Relaxed structures: I4/mmm In(001) on Fm-3m Cs2ZrCl6(100)

5 cells of In(001) on 1 of Cs2ZrCl6(100), with [2-10] along [011]; the film is strained by −1.3% and −1.3% in the plane and +3.2% along its normal. The learned potential PET-MAD placed the film on the substrate, for up to three pairs of terminations. DFT then relaxed up to 6 Å on each side of the interface, with the rest of the substrate held and the rest of the film rigid, and the same atoms of each slab alone.

The interface (Cl24Cs8In25Zr4), relaxed in r2SCAN+rVV10:
61
Lattice="7.2954 0 0 0 7.2954 0 0 0 48" pbc="T T F"
Cl 3.64 3.64 7.369
Cs 3.635 7.294 7.608
Cl 1.911 1.891 9.893
Cl 5.386 1.891 9.882
Zr 3.651 3.646 9.863
Cl 1.902 5.39 9.887
Cl 5.387 5.397 9.879
Cl 3.653 3.646 12.34
Cs 0.006 3.647 12.467
Cs 3.65 7.293 12.522
Cl 7.293 7.291 12.625
Zr 0 0 15.1
Cl 1.75 1.75 15.1
Cl 5.546 1.75 15.1
Cl 1.75 5.546 15.1
Cl 5.546 5.546 15.1
Cl 0 0 17.575
Cs 3.648 0 17.68
Cs 0 3.648 17.68
Cl 3.648 3.648 17.784
Cl 1.898 1.898 20.259
Cl 5.397 1.898 20.259
Zr 3.648 3.648 20.259
Cl 1.898 5.397 20.259
Cl 5.397 5.397 20.259
Cl 3.648 3.648 22.734
Cs 0 3.65 22.82
Cs 3.648 7.293 22.87
Cl 7.291 0 22.953
Zr -0.001 0.003 25.422
Cl 5.546 1.748 25.418
Cl 1.746 1.751 25.409
Cl 5.549 5.55 25.421
Cl 1.748 5.551 25.414
Cs 0.004 3.649 27.637
Cl 0.006 0.006 27.934
In 3.61 0.035 30.861
In 5.063 4.45 31.039
In 6.503 1.494 31.07
In 2.168 2.919 31.058
In 0.715 5.872 31.059
In 1.454 0.766 33.513
In 4.34 2.224 33.518
In 2.901 5.166 33.513
In 5.788 6.62 33.517
In 7.271 3.703 33.551
In 3.76 0.589 36.173
In 6.678 2.049 36.173
In 2.301 3.507 36.173
In 5.219 4.967 36.173
In 0.842 6.426 36.173
In 1.571 1.312 38.565
In 4.49 2.771 38.565
In 0.112 4.23 38.565
In 3.031 5.689 38.565
In 5.949 7.148 38.565
In 3.76 0.587 40.97
In 6.679 2.046 40.97
In 2.301 3.505 40.97
In 5.219 4.965 40.97
In 0.842 6.424 40.97

The strained slab of I4/mmm In(001) alone (In25), relaxed in r2SCAN+rVV10:
25
Lattice="7.2954 0 0 0 7.2954 0 0 0 23.04" pbc="T T F"
In 3.646 0.182 6.395
In 6.564 1.642 6.395
In 2.187 3.101 6.395
In 5.105 4.56 6.395
In 0.727 6.019 6.395
In 1.457 0.911 8.903
In 4.375 2.37 8.903
In 7.294 3.829 8.903
In 2.916 5.288 8.903
In 5.834 6.747 8.903
In 3.647 0.184 11.519
In 6.565 1.643 11.519
In 2.188 3.102 11.519
In 5.106 4.561 11.519
In 0.729 6.02 11.519
In 1.458 0.906 13.911
In 4.377 2.366 13.911
In -0.001 3.825 13.911
In 2.917 5.284 13.911
In 5.836 6.743 13.911
In 3.647 0.182 16.316
In 6.566 1.641 16.316
In 2.188 3.1 16.316
In 5.106 4.559 16.316
In 0.729 6.018 16.316
